Relaxed structures: Sr3Mg2P4

Biaxial strain was applied to Sr3Mg2P4 in the (100) plane. Positive strain is tensile. Indices refer to the conventional cell of the ordered crystal (C2/m). The atoms and the rest of the lattice relaxed, so that the only stress is the imposed one.

Sr3Mg2P4 (C2/m), relaxed in vdW-DF2 (VASP):
{"group": "C2/m", "cell": {"a": 16.281, "b": 4.386, "c": 7.021, "beta": 112.16}, "sites": [["Mg", "4i", 0.1751, 0.5, 0.9757], ["P", "4i", 0.0102, 0.5, 0.676], ["P", "4i", 0.2077, 0, 0.1921], ["Sr", "2a", 0, 0, 0], ["Sr", "4i", 0.1407, 0, 0.5554]]}

Sr3Mg2P4 (C2/m), -1% biaxial strain in the (100) plane, relaxed in r2SCAN (VASP):
{"group": "C2/m", "cell": {"a": 16.056, "b": 4.293, "c": 6.779, "beta": 111.57}, "sites": [["Mg", "4i", 0.1752, 0.5, 0.9781], ["P", "4i", 0.0114, 0.5, 0.6744], ["P", "4i", 0.2072, 0, 0.1937], ["Sr", "2a", 0, 0, 0], ["Sr", "4i", 0.1396, 0, 0.5607]]}

Sr3Mg2P4 (C2/m), -1% biaxial strain in the (100) plane, relaxed in PBEsol (GPAW):
{"group": "C2/m", "cell": {"a": 15.886, "b": 4.248, "c": 6.732, "beta": 111.32}, "sites": [["Mg", "4i", 0.174, 0.5, 0.9793], ["P", "4i", 0.0096, 0.5, 0.6749], ["P", "4i", 0.2079, 0, 0.1989], ["Sr", "2a", 0, 0, 0], ["Sr", "4i", 0.1402, 0, 0.5628]]}

Sr3Mg2P4 (C2/m), -1% biaxial strain in the (100) plane, relaxed in vdW-DF2 (VASP):
{"group": "C2/m", "cell": {"a": 16.319, "b": 4.342, "c": 6.951, "beta": 111.77}, "sites": [["Mg", "4i", 0.1753, 0.5, 0.9772], ["P", "4i", 0.011, 0.5, 0.6771], ["P", "4i", 0.2077, 0, 0.1934], ["Sr", "2a", 0, 0, 0], ["Sr", "4i", 0.1405, 0, 0.5563]]}

Sr3Mg2P4 (C2/m), +1% biaxial strain in the (100) plane, relaxed in r2SCAN (VASP):
{"group": "C2/m", "cell": {"a": 15.99, "b": 4.38, "c": 6.916, "beta": 112.25}, "sites": [["Mg", "4i", 0.1749, 0.5, 0.9757], ["P", "4i", 0.0101, 0.5, 0.6719], ["P", "4i", 0.207, 0, 0.1906], ["Sr", "2a", 0, 0, 0], ["Sr", "4i", 0.1399, 0, 0.5595]]}

Sr3Mg2P4 (C2/m), +1% biaxial strain in the (100) plane, relaxed in PBEsol (GPAW):
{"group": "C2/m", "cell": {"a": 15.817, "b": 4.334, "c": 6.868, "beta": 112.03}, "sites": [["Mg", "4i", 0.1738, 0.5, 0.977], ["P", "4i", 0.0083, 0.5, 0.6722], ["P", "4i", 0.2076, 0, 0.1957], ["Sr", "2a", 0, 0, 0], ["Sr", "4i", 0.1405, 0, 0.5614]]}

Sr3Mg2P4 (C2/m), +1% biaxial strain in the (100) plane, relaxed in vdW-DF2 (VASP):
{"group": "C2/m", "cell": {"a": 16.246, "b": 4.43, "c": 7.092, "beta": 112.55}, "sites": [["Mg", "4i", 0.1748, 0.5, 0.9741], ["P", "4i", 0.0093, 0.5, 0.6747], ["P", "4i", 0.2077, 0, 0.1907], ["Sr", "2a", 0, 0, 0], ["Sr", "4i", 0.141, 0, 0.5546]]}

Sr3Mg2P4 (C2/m), +2% biaxial strain in the (100) plane, relaxed in r2SCAN (VASP):
{"group": "C2/m", "cell": {"a": 15.962, "b": 4.424, "c": 6.985, "beta": 112.62}, "sites": [["Mg", "4i", 0.1747, 0.5, 0.9742], ["P", "4i", 0.0093, 0.5, 0.6704], ["P", "4i", 0.207, 0, 0.1892], ["Sr", "2a", 0, 0, 0], ["Sr", "4i", 0.1402, 0, 0.559]]}

Sr3Mg2P4 (C2/m), +2% biaxial strain in the (100) plane, relaxed in PBEsol (GPAW):
{"group": "C2/m", "cell": {"a": 15.788, "b": 4.377, "c": 6.936, "beta": 112.41}, "sites": [["Mg", "4i", 0.1737, 0.5, 0.9756], ["P", "4i", 0.0076, 0.5, 0.6707], ["P", "4i", 0.2076, 0, 0.1942], ["Sr", "2a", 0, 0, 0], ["Sr", "4i", 0.1407, 0, 0.5608]]}

Sr3Mg2P4 (C2/m), +2% biaxial strain in the (100) plane, relaxed in vdW-DF2 (VASP):
{"group": "C2/m", "cell": {"a": 16.214, "b": 4.474, "c": 7.162, "beta": 112.96}, "sites": [["Mg", "4i", 0.1744, 0.5, 0.9722], ["P", "4i", 0.0083, 0.5, 0.6734], ["P", "4i", 0.2078, 0, 0.1894], ["Sr", "2a", 0, 0, 0], ["Sr", "4i", 0.1414, 0, 0.5538]]}

Sr3Mg2P4 (C2/m), +2% biaxial strain in the (100) plane, other dimensions held, relaxed in r2SCAN (VASP):
{"group": "C2/m", "cell": {"a": 16.068, "b": 4.424, "c": 6.985, "beta": 112.3}, "sites": [["Mg", "4i", 0.1751, 0.5, 0.9748], ["P", "4i", 0.0101, 0.5, 0.671], ["P", "4i", 0.2067, 0, 0.1888], ["Sr", "2a", 0, 0, 0], ["Sr", "4i", 0.1398, 0, 0.5588]]}

Sr3Mg2P4 (C2/m), +2% biaxial strain in the (100) plane, other dimensions held, relaxed in PBEsol (GPAW):
{"group": "C2/m", "cell": {"a": 15.894, "b": 4.377, "c": 6.936, "beta": 112.05}, "sites": [["Mg", "4i", 0.1741, 0.5, 0.9762], ["P", "4i", 0.0084, 0.5, 0.6713], ["P", "4i", 0.2072, 0, 0.1938], ["Sr", "2a", 0, 0, 0], ["Sr", "4i", 0.1404, 0, 0.5605]]}

Sr3Mg2P4 (C2/m), +2% biaxial strain in the (100) plane, other dimensions held, relaxed in vdW-DF2 (VASP):
{"group": "C2/m", "cell": {"a": 16.327, "b": 4.474, "c": 7.162, "beta": 112.55}, "sites": [["Mg", "4i", 0.175, 0.5, 0.9732], ["P", "4i", 0.0092, 0.5, 0.6741], ["P", "4i", 0.2074, 0, 0.1891], ["Sr", "2a", 0, 0, 0], ["Sr", "4i", 0.1409, 0, 0.5535]]}
